Relaxed surfaces of Sc3TaN4 (Cmmm)

Miller indices refer to the conventional cell with roughly a = 6.4 Å, b = 8.9 Å, c = 3.2 Å. A slab's termination, or an adsorbate's site, needn't be the most stable one. Unless it was free, the lattice is the bulk crystal's, which may come from another functional.

A (201) slab with O added as an adsorbate (16 N, 1 O, 12 Sc and 4 Ta atoms), relaxed in r2SCAN with the first 16 atoms held:
33
Lattice="6.2916 0 0 0.0098 6.2916 0 0 0 21.6462" pbc="T T F"
N 6.224 3.198 6.228
N 3.208 6.219 6.228
N 6.227 6.218 6.222
Sc 1.571 1.568 6.298
Sc 4.71 1.563 6.279
N 3.185 3.18 6.259
Sc 1.57 4.707 6.279
Ta 4.718 4.711 6.432
N 1.583 1.581 8.414
N 4.696 1.595 8.421
N 1.602 4.694 8.421
N 4.706 4.698 8.398
Sc 0.025 0.024 8.498
Sc 3.125 0.02 8.492
Sc 0.025 3.125 8.492
Ta 3.113 3.108 8.531
Ta 1.61 1.608 10.631
N 3.131 0.044 10.729
N 0.051 0.051 10.665
Sc 4.762 1.558 10.718
N 0.049 3.131 10.729
N 3.15 3.145 10.731
Sc 4.743 4.736 10.702
Sc 1.565 4.759 10.718
N 1.545 1.543 12.829
Sc 3.146 0.016 12.914
N 4.76 1.552 12.903
Sc 0.021 3.146 12.914
Sc 3.165 3.16 12.87
N 1.559 4.757 12.903
N 4.776 4.768 12.906
Ta 6.3 6.291 13.259
O 0.042 0.042 14.993

A (201) slab (16 N, 12 Sc and 4 Ta atoms), relaxed in r2SCAN with the first 16 atoms held:
32
Lattice="6.2916 0 0 0.0098 6.2916 0 0 0 21.6462" pbc="T T F"
N 6.224 3.198 6.228
N 3.208 6.219 6.228
N 6.227 6.218 6.222
Sc 1.571 1.568 6.298
Sc 4.71 1.563 6.279
N 3.185 3.18 6.259
Sc 1.57 4.707 6.279
Ta 4.718 4.711 6.432
N 1.583 1.581 8.414
N 4.696 1.595 8.421
N 1.602 4.694 8.421
N 4.706 4.698 8.398
Sc 0.025 0.024 8.498
Sc 3.125 0.02 8.492
Sc 0.025 3.125 8.492
Ta 3.113 3.108 8.531
Ta 1.622 1.619 10.617
Sc 4.713 4.706 10.649
N 0.032 0.031 10.747
N 3.134 0.035 10.726
Sc 4.711 1.604 10.655
N 0.04 3.134 10.726
N 3.152 3.147 10.734
Sc 1.611 4.708 10.655
Ta 0.016 0.016 12.713
Sc 3.167 3.162 12.848
Sc 3.165 0.022 12.868
N 1.551 1.549 12.887
N 4.804 1.531 12.92
Sc 0.027 3.165 12.868
N 1.538 4.802 12.92
N 4.81 4.802 12.925
